Relaxed structures from a DFT study of interstitial H in amorphous InGaZnO4 (cooled at 3 K/ps)

They can include metastable forms and reference structures, such as a clean host or a free molecule. Learned potentials proposed many of the starting structures, and made any amorphous part.

A periodic cell (Ga24HIn24O96Zn24, charge +1), relaxed in r2SCAN:
169
Lattice="12.899 0 0 0 12.899 0 0 0 12.899" pbc="T T T"
O 11.273 3.416 0.03
O 5.301 3.792 0.175
O 7.931 4.621 0.178
O 5.449 6.612 0.173
O 1.818 2.876 0.26
O 2.271 7.789 0.529
O 8.062 8.146 0.514
O 11.018 8.606 0.554
O 0.269 5.267 0.819
O 8.672 10.978 0.753
Ga 6.326 5.147 0.946
Ga 9.644 7.381 0.899
Zn 3.609 3.461 1.046
Zn 2.083 0.878 1.061
In 4.397 8.387 1.145
O 6.93 1.701 1.167
Zn 1.465 9.623 1.201
O 3.295 10.275 1.199
In 8.435 0.184 1.341
Ga 5.234 1.074 1.261
In 0.022 3.276 1.438
In 9.84 4.368 1.379
Zn 10.374 10.203 1.415
O 5.304 12.131 1.562
Ga 11.574 0.173 1.714
In 1.839 6.18 1.789
Zn 7.569 9.555 1.893
O 0.207 1.226 2.036
O 3.679 1.734 2.003
O 10.136 1.195 2.181
O 3.116 4.703 2.355
Ga 3.758 11.521 2.433
O 9.65 6.38 2.463
O 11.302 11.449 2.547
O 5.816 9.082 2.596
O 6.261 5.465 2.729
O 11.466 3.955 2.815
O 2.219 12.485 2.765
O 8.672 3.656 2.937
O 3.437 7.376 2.862
O 9.266 9.409 2.971
O 1.068 9.497 3.061
O 8.022 12.157 3.186
Ga 1.075 0.745 3.682
O 5.629 1.472 3.699
Zn 10.132 2.4 3.726
Zn 12.055 5.517 3.747
In 4.406 5.624 3.69
O 0.961 6.579 3.675
Zn 7.193 2.578 3.804
In 8.068 5.495 3.776
O 1.893 2.32 4.01
Zn 9.994 7.994 4.006
Ga 2.018 8.19 3.982
In 9.695 11.246 4.043
Zn 6.29 12.538 3.978
Ga 3.845 2.032 4.08
O 4.61 11.313 4.09
Ga 5.081 9.425 4.237
In 0.133 10.502 4.601
O 12.724 12.641 4.569
O 4.036 3.741 4.853
H 2.063 5.957 4.915
O 3.445 8.937 4.931
O 8.638 1.936 5.001
O 11.243 6.857 4.985
O 8.445 7.074 5.035
O 11.064 9.888 5.053
O 11.398 2.128 5.249
O 7.197 4.142 5.178
Zn 1.794 3.643 5.44
O 12.88 4.599 5.445
O 5.151 6.31 5.521
O 6.347 9.252 5.527
Zn 3.341 11.95 5.521
O 3.492 0.935 5.677
O 0.956 8.541 5.706
O 6.978 12.379 5.807
O 9.974 12.448 5.822
Ga 11.612 0.431 5.893
O 2.205 5.747 5.87
Zn 5.527 4.166 5.992
Zn 6.723 7.419 5.998
Ga 8.405 0.54 6.149
In 0.14 6.679 6.121
O 1.553 11.184 6.082
Ga 11.612 3.603 6.266
Zn 9.751 6.53 6.384
Zn 8.396 3.405 6.507
O 10.056 4.601 6.51
In 2.6 9.39 6.835
Zn 10.968 9.476 6.885
In 6.275 10.807 6.888
O 4.161 10.912 6.969
O 1.796 2.873 7.239
In 3.813 6.059 7.194
Ga 3.055 1.535 7.391
O 12.473 0.495 7.493
O 7.917 1.61 7.606
O 7.449 6.962 7.741
O 5.332 4.714 7.798
O 10.28 7.888 7.791
O 3.527 7.903 7.944
In 0.802 11.826 8.045
O 11.886 3.407 8.113
O 12.863 6.238 8.128
O 11.882 10.603 8.06
O 4.603 2.137 8.21
O 7.782 10.199 8.188
Zn 6.186 1.078 8.536
O 8.383 4.129 8.472
O 2.684 0.14 8.638
In 0.93 4.348 8.568
Zn 10.34 4.617 8.576
O 5.778 12.113 8.696
O 2.931 4.971 8.802
O 2.193 10.377 8.767
Ga 3.965 11.382 8.822
Zn 11.765 1.573 8.905
In 8.501 8.309 8.87
In 6.782 5.512 9.108
Ga 4.295 3.69 9.195
Ga 8.505 2.489 9.33
Zn 11.666 7.245 9.293
O 5.082 9.802 9.366
O 9.936 1.352 9.635
Ga 4.2 8.233 9.626
Ga 6.731 10.632 9.704
Ga 11.304 10.715 9.797
O 7.126 1.602 10.227
O 10.706 5.638 10.151
O 5.334 6.95 10.252
O 0.085 11.591 10.268
O 5.69 4.165 10.392
O 11.356 8.916 10.366
O 3.093 2.769 10.476
O 9.815 11.405 10.54
O 0.512 4.261 10.616
O 8.003 6.49 10.578
O 7.801 9.196 10.603
Zn 8.502 0.036 10.662
O 12.472 1.57 10.697
O 2.735 8.426 10.745
O 3.641 11.562 10.783
In 3.236 0.762 10.884
In 1.871 10.374 10.887
O 9.005 3.457 11.035
O 7.012 11.651 11.228
Ga 9.11 5.273 11.339
Ga 1.987 3.779 11.544
O 0.147 7.112 11.46
Ga 0.036 0.043 11.579
Zn 4.729 5.415 11.558
In 10.586 1.856 11.694
Ga 1.987 7.09 11.733
In 6.714 7.828 11.794
Zn 8.663 10.475 11.829
In 12.078 5.242 11.86
O 2.806 5.439 11.89
Ga 12.156 8.656 12.013
In 7.084 2.666 12.113
O 1.747 0.049 12.237
O 4.782 0.711 12.318
O 8.795 1.029 12.348
O 0.543 9.91 12.439
In 5.195 11.445 12.371
O 5.442 9.384 12.5
O 10.216 5.943 12.728
O 11.559 0.057 12.784

A periodic cell (Ga24HIn24O96Zn24, charge +1), relaxed in HSE06:
169
Lattice="12.899 0 0 0 12.899 0 0 0 12.899" pbc="T T T"
O 11.267 3.425 0.028
O 5.329 3.778 0.168
O 7.949 4.6 0.205
O 5.472 6.607 0.179
O 1.819 2.895 0.267
O 2.293 7.767 0.531
O 8.074 8.174 0.482
O 11.013 8.612 0.545
O 8.677 10.988 0.745
O 0.283 5.265 0.816
Ga 6.334 5.135 0.946
Ga 9.64 7.388 0.879
Zn 3.628 3.459 1.049
Zn 2.087 0.903 1.057
O 6.923 1.654 1.138
Ga 5.223 1.049 1.185
In 4.411 8.383 1.161
Zn 1.476 9.607 1.209
In 8.446 0.177 1.343
O 3.298 10.238 1.253
In 0.012 3.283 1.418
In 9.846 4.382 1.39
Zn 10.373 10.209 1.418
O 5.282 12.118 1.516
Ga 11.574 0.191 1.714
In 1.85 6.174 1.789
Zn 7.581 9.558 1.893
O 0.203 1.248 2.041
O 3.714 1.729 1.985
O 10.132 1.198 2.185
O 3.148 4.725 2.334
Ga 3.764 11.527 2.429
O 9.62 6.399 2.45
O 11.29 11.472 2.542
O 5.828 9.077 2.602
O 6.263 5.456 2.729
O 2.228 12.497 2.746
O 11.474 3.976 2.796
O 8.684 3.668 2.949
O 3.444 7.378 2.87
O 9.275 9.423 2.982
O 1.04 9.483 3.07
O 8.037 12.162 3.187
Ga 1.088 0.75 3.668
O 5.641 1.486 3.748
Zn 10.127 2.4 3.733
In 4.412 5.63 3.684
O 0.985 6.569 3.668
Zn 7.198 2.593 3.844
In 8.056 5.492 3.773
Zn 12.088 5.515 3.752
O 1.922 2.308 4.013
Zn 9.975 7.964 3.977
Ga 2.02 8.193 3.98
In 9.709 11.256 4.04
Zn 6.309 12.557 3.991
Ga 3.865 2.032 4.098
O 4.623 11.329 4.08
Ga 5.082 9.441 4.231
In 0.142 10.504 4.606
O 12.75 12.647 4.569
O 4.04 3.75 4.844
H 2.058 5.961 4.916
O 3.438 8.974 4.912
O 8.645 1.949 5.032
O 11.26 6.867 4.98
O 8.443 7.056 5.035
O 11.083 9.927 5.065
O 7.206 4.159 5.195
O 11.401 2.137 5.257
Zn 1.805 3.636 5.446
O 12.882 4.6 5.452
O 5.133 6.314 5.515
O 6.327 9.258 5.536
Zn 3.346 11.948 5.523
O 3.489 0.933 5.691
O 0.977 8.518 5.713
O 7.005 12.367 5.814
O 9.983 12.467 5.807
Ga 11.626 0.437 5.881
O 2.204 5.745 5.865
Zn 5.524 4.19 5.986
Zn 6.714 7.42 5.995
In 0.149 6.675 6.125
O 1.55 11.17 6.083
Ga 8.414 0.544 6.166
Ga 11.617 3.609 6.274
Zn 9.778 6.535 6.364
Zn 8.401 3.414 6.526
O 10.069 4.609 6.534
In 2.609 9.386 6.824
Zn 10.956 9.499 6.891
In 6.264 10.818 6.881
O 4.16 10.909 6.972
O 1.791 2.87 7.248
In 3.799 6.06 7.191
Ga 3.049 1.533 7.4
O 12.468 0.475 7.49
O 7.913 1.599 7.626
O 5.313 4.728 7.793
O 7.401 6.968 7.759
O 10.249 7.906 7.791
O 3.531 7.902 7.933
In 0.793 11.812 8.035
O 11.891 3.4 8.115
O 12.841 6.227 8.117
O 11.878 10.604 8.077
O 4.591 2.137 8.221
O 7.755 10.204 8.179
O 8.38 4.123 8.489
O 2.676 0.132 8.639
Zn 6.176 1.081 8.565
In 0.921 4.347 8.575
Zn 10.344 4.602 8.592
O 2.179 10.373 8.749
O 5.76 12.111 8.699
O 2.911 4.967 8.783
In 8.461 8.32 8.837
Ga 3.951 11.378 8.822
Zn 11.76 1.561 8.9
In 6.765 5.507 9.113
Ga 4.274 3.695 9.189
Ga 8.496 2.482 9.341
Zn 11.646 7.247 9.287
O 5.06 9.806 9.375
O 9.932 1.359 9.646
Ga 4.189 8.231 9.62
Ga 6.712 10.629 9.695
Ga 11.311 10.709 9.813
O 10.706 5.638 10.162
O 7.129 1.61 10.255
O 5.326 6.966 10.26
O 0.087 11.586 10.28
O 5.659 4.182 10.369
O 11.387 8.915 10.372
O 3.073 2.759 10.47
O 9.814 11.386 10.545
O 0.508 4.263 10.621
O 7.976 6.46 10.597
O 7.782 9.178 10.578
Zn 8.514 0.03 10.683
O 12.459 1.561 10.694
O 2.71 8.409 10.72
O 3.604 11.547 10.781
In 3.213 0.753 10.865
In 1.856 10.347 10.859
O 9.007 3.459 11.045
O 7.005 11.634 11.218
Ga 9.115 5.272 11.339
Ga 1.986 3.777 11.542
O 0.151 7.102 11.486
Ga 0.037 0.045 11.578
Zn 4.734 5.422 11.562
In 10.596 1.863 11.693
Ga 1.991 7.082 11.738
In 6.704 7.828 11.787
Zn 8.646 10.453 11.821
In 12.082 5.245 11.867
O 2.808 5.434 11.872
Ga 12.168 8.649 12.021
In 7.139 2.662 12.139
O 1.742 0.086 12.232
O 4.761 0.676 12.273
In 5.181 11.426 12.339
O 8.822 1.033 12.36
O 0.566 9.889 12.435
O 5.426 9.375 12.5
O 10.216 5.94 12.731
O 11.574 0.075 12.79

A periodic cell (Ga24HIn24O96Zn24, charge -1), relaxed in r2SCAN:
169
Lattice="12.899 0 0 0 12.899 0 0 0 12.899" pbc="T T T"
O 11.207 3.428 0.03
O 7.766 4.549 0.249
O 5.432 6.565 0.229
O 1.643 2.835 0.295
O 5.086 3.73 0.324
O 2.346 7.729 0.517
O 8.067 8.186 0.453
O 10.991 8.601 0.512
O 8.63 10.974 0.744
Zn 1.886 0.741 0.846
O 0.182 5.268 0.852
Ga 9.619 7.374 0.863
Ga 5.168 1.052 1.056
O 6.876 1.681 1.098
Ga 6.165 5.051 1.08
In 4.297 8.391 1.17
In 8.438 0.207 1.319
Zn 3.414 3.311 1.278
In 9.699 4.334 1.335
Zn 1.327 10.38 1.327
H 1.108 12.048 1.325
Zn 10.34 10.19 1.395
O 3.294 10.318 1.351
In 12.815 3.28 1.481
O 5.345 12.126 1.463
Ga 11.637 0.183 1.732
O 3.505 1.404 1.729
In 1.784 6.186 1.786
Zn 7.542 9.532 1.868
O 10.173 1.23 2.134
O 0.246 1.266 2.17
O 9.566 6.374 2.423
O 2.893 4.611 2.524
O 11.246 11.462 2.505
Ga 3.877 11.588 2.516
O 5.826 8.974 2.571
O 11.334 3.973 2.81
O 8.571 3.663 2.938
O 6.058 5.393 2.862
O 3.361 7.33 2.904
O 9.243 9.403 2.965
O 0.985 9.571 3.047
O 8.08 12.228 3.181
O 0.726 6.731 3.518
Zn 11.973 5.588 3.626
O 2.534 12.342 3.582
Ga 1.188 0.698 3.726
O 5.57 1.477 3.678
Zn 10.086 2.41 3.704
In 7.952 5.533 3.747
Zn 7.123 2.613 3.834
In 4.127 5.605 3.917
Ga 1.961 8.228 3.902
Zn 9.995 7.997 4.01
In 9.706 11.245 4.034
Zn 6.366 12.577 3.984
O 4.872 11.284 4.087
O 2.073 2.201 4.209
Ga 5.116 9.399 4.207
Ga 3.943 1.936 4.452
O 12.721 12.637 4.542
In 0.148 10.503 4.659
O 3.413 9.053 4.828
O 8.603 1.918 4.978
O 4.139 3.685 5.031
O 11.259 6.864 4.986
O 8.449 7.055 5.045
O 11.049 9.877 5.04
O 11.348 2.119 5.245
O 7.254 4.157 5.218
O 0.019 4.539 5.316
Zn 1.911 3.77 5.422
Zn 3.302 11.92 5.425
O 6.357 9.203 5.524
O 5.176 6.273 5.632
O 2.371 5.743 5.68
O 0.975 8.537 5.668
O 7.039 12.352 5.814
O 9.993 12.446 5.817
Ga 11.632 0.428 5.866
In 0.362 6.569 5.909
O 3.763 0.851 5.969
Zn 6.726 7.395 6.037
Zn 5.636 4.284 6.084
Ga 8.437 0.536 6.153
Ga 11.667 3.607 6.213
O 1.506 11.159 6.163
Zn 9.827 6.498 6.329
Zn 8.446 3.384 6.505
O 10.089 4.571 6.497
In 2.615 9.353 6.793
In 6.258 10.785 6.843
Zn 10.959 9.4 6.855
O 4.142 10.886 6.926
In 3.704 5.961 7.23
O 1.868 2.912 7.267
O 12.473 0.473 7.477
Ga 3.048 1.524 7.518
O 7.91 1.613 7.598
O 7.374 6.924 7.789
O 10.258 7.839 7.79
O 5.274 4.613 7.917
O 3.528 7.859 7.913
O 12.897 6.216 7.99
O 11.83 10.554 8.038
O 11.916 3.399 8.067
O 7.783 10.151 8.149
In 0.766 11.771 8.068
O 8.392 4.136 8.485
Zn 10.371 4.61 8.521
Zn 6.207 1.026 8.551
O 4.526 1.99 8.577
In 0.929 4.355 8.59
O 2.614 0.086 8.671
O 5.774 12.059 8.664
Zn 11.733 1.568 8.848
O 2.196 10.328 8.771
Ga 3.96 11.292 8.789
O 2.913 4.981 8.941
In 8.482 8.258 8.863
In 6.729 5.483 9.16
Zn 11.737 7.233 9.2
Ga 8.505 2.492 9.333
Ga 4.261 3.676 9.347
O 5.099 9.722 9.302
O 9.924 1.345 9.618
Ga 4.184 8.173 9.602
Ga 6.732 10.575 9.66
Ga 11.277 10.646 9.783
O 10.734 5.635 10.099
O 7.149 1.586 10.221
O 0.031 11.547 10.228
O 5.285 6.882 10.291
O 11.4 8.858 10.353
O 5.713 4.119 10.538
O 12.433 1.591 10.63
O 3.058 2.795 10.592
O 0.457 4.25 10.629
O 7.986 6.478 10.569
O 7.755 9.138 10.59
O 9.809 11.347 10.56
Zn 8.505 0.006 10.669
In 3.361 0.758 10.702
O 2.721 8.395 10.709
O 3.702 11.49 10.745
In 1.895 10.375 10.896
O 8.982 3.467 11.052
Ga 9.161 5.281 11.216
O 7.031 11.599 11.176
Ga 0.032 0.057 11.463
O 0.164 7.089 11.48
Ga 1.902 3.753 11.614
In 10.589 1.855 11.689
Zn 4.669 5.347 11.693
Ga 2.012 7.08 11.748
In 6.656 7.774 11.818
Zn 8.627 10.405 11.829
O 1.789 0.064 11.93
In 12.059 5.253 11.888
O 2.747 5.393 11.939
Ga 12.208 8.65 12.024
O 4.925 0.688 12.104
In 6.992 2.705 12.076
O 8.82 1 12.33
In 5.223 11.404 12.318
O 0.588 9.897 12.439
O 5.386 9.34 12.501
O 10.14 5.917 12.691
O 11.665 0.16 12.789

A periodic cell (Ga24HIn24O96Zn24, charge -1), relaxed in HSE06:
169
Lattice="12.899 0 0 0 12.899 0 0 0 12.899" pbc="T T T"
O 11.206 3.433 0.028
O 5.463 6.563 0.228
O 1.649 2.86 0.286
O 5.114 3.738 0.307
O 7.786 4.532 0.278
O 8.081 8.208 0.424
O 2.395 7.676 0.509
O 10.989 8.603 0.508
O 8.635 10.982 0.739
Ga 9.617 7.375 0.844
Zn 1.89 0.782 0.851
O 0.199 5.264 0.852
Ga 5.158 1.021 0.992
O 6.865 1.636 1.045
Ga 6.182 5.051 1.079
In 4.306 8.385 1.185
In 8.45 0.204 1.317
Zn 3.435 3.326 1.262
In 9.71 4.346 1.35
Zn 1.326 10.385 1.341
H 1.08 12.055 1.343
Zn 10.335 10.193 1.401
O 3.282 10.274 1.406
O 5.307 12.106 1.421
In 12.813 3.286 1.462
Ga 11.645 0.188 1.734
O 3.531 1.424 1.701
In 1.787 6.188 1.799
Zn 7.55 9.53 1.866
O 10.177 1.223 2.142
O 0.248 1.284 2.167
O 9.538 6.389 2.412
O 2.928 4.636 2.502
O 11.239 11.474 2.506
Ga 3.88 11.577 2.515
O 5.83 8.969 2.578
O 11.344 3.985 2.791
O 6.068 5.39 2.86
O 3.361 7.336 2.923
O 8.584 3.67 2.95
O 9.244 9.418 2.977
O 0.964 9.569 3.064
O 8.092 12.24 3.179
O 0.736 6.731 3.517
Zn 11.994 5.582 3.64
O 2.546 12.357 3.566
Ga 1.2 0.707 3.717
O 5.582 1.487 3.718
Zn 10.087 2.405 3.709
In 7.945 5.521 3.752
Zn 7.13 2.624 3.875
In 4.136 5.608 3.908
Ga 1.96 8.238 3.908
Zn 9.968 7.968 3.982
In 9.716 11.258 4.029
Zn 6.378 12.587 3.995
O 4.884 11.291 4.077
O 2.084 2.21 4.194
Ga 5.115 9.407 4.206
Ga 3.948 1.945 4.464
O 12.742 12.65 4.547
In 0.148 10.512 4.662
O 3.407 9.085 4.82
O 8.611 1.93 5.008
O 4.137 3.696 5.029
O 11.262 6.875 4.98
O 8.44 7.037 5.039
O 11.062 9.92 5.054
O 7.253 4.167 5.238
O 11.35 2.129 5.257
O 0.009 4.547 5.322
Zn 1.908 3.765 5.433
Zn 3.296 11.916 5.418
O 6.335 9.207 5.538
O 5.158 6.283 5.619
O 2.358 5.736 5.7
O 0.992 8.523 5.676
O 7.057 12.344 5.822
O 9.999 12.465 5.804
Ga 11.642 0.436 5.861
In 0.366 6.57 5.914
O 3.726 0.85 5.962
Zn 6.717 7.396 6.036
Zn 5.624 4.304 6.086
Ga 8.442 0.539 6.168
Ga 11.663 3.615 6.223
O 1.497 11.149 6.166
Zn 9.837 6.507 6.32
Zn 8.448 3.391 6.524
O 10.094 4.582 6.518
In 2.622 9.355 6.785
In 6.242 10.799 6.839
Zn 10.951 9.427 6.861
O 4.138 10.89 6.931
In 3.695 5.973 7.225
O 1.843 2.9 7.27
O 12.464 0.453 7.481
Ga 3.043 1.531 7.518
O 7.913 1.6 7.618
O 7.365 6.926 7.795
O 10.238 7.861 7.793
O 5.27 4.663 7.916
O 3.532 7.865 7.905
O 12.885 6.208 7.983
O 11.917 3.394 8.07
O 7.754 10.155 8.14
O 11.832 10.554 8.059
In 0.758 11.761 8.063
O 4.543 2.036 8.504
O 8.393 4.125 8.501
Zn 10.373 4.593 8.538
Zn 6.194 1.03 8.58
In 0.923 4.357 8.586
O 2.627 0.091 8.679
O 5.756 12.059 8.671
In 8.455 8.275 8.835
O 2.182 10.329 8.756
Ga 3.945 11.294 8.793
Zn 11.733 1.562 8.851
O 2.902 4.966 8.911
In 6.729 5.488 9.168
Zn 11.721 7.232 9.195
Ga 8.498 2.482 9.345
Ga 4.261 3.683 9.328
O 5.078 9.73 9.317
O 9.923 1.354 9.633
Ga 4.18 8.17 9.596
Ga 6.716 10.574 9.653
Ga 11.289 10.636 9.802
O 10.741 5.632 10.11
O 7.149 1.59 10.246
O 0.04 11.538 10.242
O 5.291 6.898 10.292
O 11.438 8.854 10.364
O 5.707 4.125 10.515
O 12.422 1.573 10.636
O 3.055 2.771 10.56
O 0.458 4.246 10.624
O 7.975 6.458 10.586
O 7.741 9.124 10.567
O 9.81 11.325 10.561
In 3.312 0.736 10.71
O 2.701 8.367 10.682
Zn 8.516 12.896 10.691
O 3.653 11.464 10.751
In 1.877 10.327 10.869
O 8.979 3.471 11.063
Ga 9.172 5.281 11.217
O 7.024 11.583 11.169
Ga 0.026 0.046 11.474
O 0.174 7.073 11.512
Ga 1.913 3.741 11.587
In 10.598 1.858 11.692
Zn 4.689 5.344 11.696
Ga 2.023 7.055 11.745
In 6.652 7.778 11.811
Zn 8.615 10.387 11.824
In 12.072 5.247 11.894
O 2.763 5.373 11.889
O 1.77 0.093 11.954
Ga 12.222 8.635 12.039
O 4.889 0.639 12.064
In 7.031 2.721 12.085
O 8.85 0.997 12.34
In 5.205 11.382 12.285
O 0.614 9.868 12.44
O 5.376 9.332 12.506
O 10.148 5.912 12.695
O 11.666 0.162 12.797

A periodic cell (Ga24HIn24O96Zn24, charge -1), relaxed in r2SCAN:
169
Lattice="12.899 0 0 0 12.899 0 0 0 12.899" pbc="T T T"
O 11.223 3.431 0.011
O 1.758 2.963 0.226
O 5.264 3.617 0.327
O 7.855 4.52 0.283
O 5.475 6.538 0.257
O 2.294 7.802 0.51
O 8.073 8.306 0.51
O 11.039 8.596 0.569
Zn 2.001 1.015 0.723
O 0.223 5.299 0.795
O 8.999 10.996 0.77
Ga 9.611 7.446 0.908
Ga 6.243 5.03 1.062
O 3.267 10.372 1.113
Ga 5.189 1.031 1.203
Zn 3.548 3.375 1.207
In 4.368 8.372 1.183
Zn 1.44 9.622 1.156
O 6.944 1.567 1.341
In 12.869 3.301 1.378
In 9.795 4.386 1.379
In 8.484 0.042 1.477
O 5.216 12.103 1.536
Ga 11.766 0.054 1.638
Zn 10.597 10.214 1.671
O 3.51 1.488 1.795
In 1.819 6.183 1.77
O 0.362 1.239 1.942
Zn 7.628 9.739 1.904
O 10.263 0.923 2.201
O 12.099 11.266 2.224
O 2.991 4.639 2.448
O 9.5 6.338 2.426
Ga 3.672 11.545 2.45
O 5.848 9.025 2.569
O 11.447 3.906 2.788
O 8.682 3.587 2.936
O 6.115 5.273 2.86
O 3.421 7.31 2.858
O 9.445 9.27 3.008
O 1.342 9.463 3.028
O 7.661 11.53 3.026
O 2.187 12.272 3.349
O 0.782 6.664 3.509
Ga 1.157 0.9 3.638
O 5.469 1.396 3.63
Zn 7.127 2.449 3.588
Zn 10.037 2.23 3.661
Zn 12.121 5.463 3.679
In 7.959 5.367 3.831
In 4.193 5.592 3.884
Zn 9.993 7.693 3.89
Zn 6.239 12.515 3.933
Ga 2.054 8.096 4.045
O 2.066 2.357 4.112
In 0.4 10.906 4.144
O 4.603 11.275 4.072
Ga 5.11 9.429 4.188
H 10.979 9.975 4.232
O 8.439 1.276 4.393
Ga 3.913 1.994 4.402
O 12.673 0.065 4.499
In 8.472 10.435 4.724
O 4.175 3.702 5.019
O 11.283 6.767 4.963
O 3.586 8.827 4.962
O 11.571 10.098 4.986
O 8.415 6.953 5.061
O 7.294 3.855 5.185
O 11.01 2.216 5.374
O 0.014 4.524 5.399
O 6.51 9.354 5.42
Zn 3.254 11.943 5.436
Zn 1.932 3.815 5.466
O 5.282 6.245 5.567
O 2.404 5.753 5.656
O 1.129 8.418 5.703
O 7.048 12.232 5.757
Ga 11.604 0.566 5.911
O 3.616 0.876 5.881
In 0.334 6.585 5.989
Zn 6.732 7.457 6.026
O 1.515 11.176 6.022
Ga 8.411 0.56 6.06
Zn 5.695 4.241 6.066
Ga 11.567 3.684 6.258
O 10.036 12.602 6.307
Zn 9.875 6.631 6.362
Zn 10.391 10.628 6.517
O 10.012 4.656 6.554
Zn 8.379 3.528 6.698
In 2.621 9.368 6.797
In 6.212 10.808 6.981
O 4.136 10.928 6.951
In 3.758 6.027 7.18
O 1.859 2.924 7.261
O 12.61 0.601 7.448
Ga 3.045 1.548 7.506
O 7.895 1.721 7.46
O 5.318 4.71 7.862
O 7.141 7.161 7.874
O 3.597 7.903 7.926
In 0.669 11.732 7.927
O 12.891 6.225 8.04
O 10.157 7.534 8.01
O 11.656 10.665 7.955
O 11.874 3.461 8.094
O 7.774 10.268 8.243
O 4.591 2.116 8.375
Zn 6.226 1.109 8.522
O 8.356 4.214 8.587
In 0.929 4.369 8.564
Zn 10.363 4.771 8.552
O 2.696 0.135 8.711
O 2.14 10.391 8.706
O 5.763 12.151 8.728
Zn 11.731 1.609 8.831
Ga 3.927 11.399 8.804
O 2.927 5.009 8.886
In 8.5 8.348 8.86
In 6.7 5.597 9.186
Zn 11.697 7.277 9.204
Ga 4.288 3.725 9.264
O 5.091 9.818 9.32
Ga 8.514 2.556 9.405
O 9.921 1.391 9.619
Ga 4.211 8.244 9.615
Ga 11.2 10.713 9.72
Ga 6.725 10.631 9.78
O 7.156 1.591 10.229
O 10.714 5.615 10.211
O 0.01 11.569 10.161
O 5.291 6.978 10.35
O 11.347 8.94 10.331
O 3.088 2.795 10.522
O 5.661 4.201 10.483
O 9.759 11.419 10.548
O 12.445 1.633 10.615
O 0.505 4.314 10.611
O 7.791 9.18 10.631
Zn 8.446 0.019 10.741
O 7.956 6.467 10.666
O 2.705 8.452 10.683
In 3.345 0.767 10.78
In 1.829 10.4 10.826
O 3.64 11.515 10.769
O 8.976 3.449 11.108
Ga 9.128 5.271 11.319
O 6.992 11.594 11.339
Ga 0.014 0.071 11.4
O 0.139 7.147 11.438
Ga 1.987 3.849 11.524
Zn 4.711 5.45 11.627
In 10.569 1.843 11.692
Ga 1.978 7.137 11.709
In 12.059 5.287 11.861
O 2.794 5.488 11.933
In 6.71 7.811 11.859
Zn 8.71 10.409 11.889
O 1.739 0.043 12.028
Ga 12.122 8.685 11.991
O 4.889 0.694 12.222
In 7.115 2.596 12.227
O 8.766 1.025 12.431
O 0.542 9.914 12.385
In 5.097 11.376 12.403
O 5.359 9.312 12.483
O 11.633 0.155 12.705
O 10.147 5.964 12.753
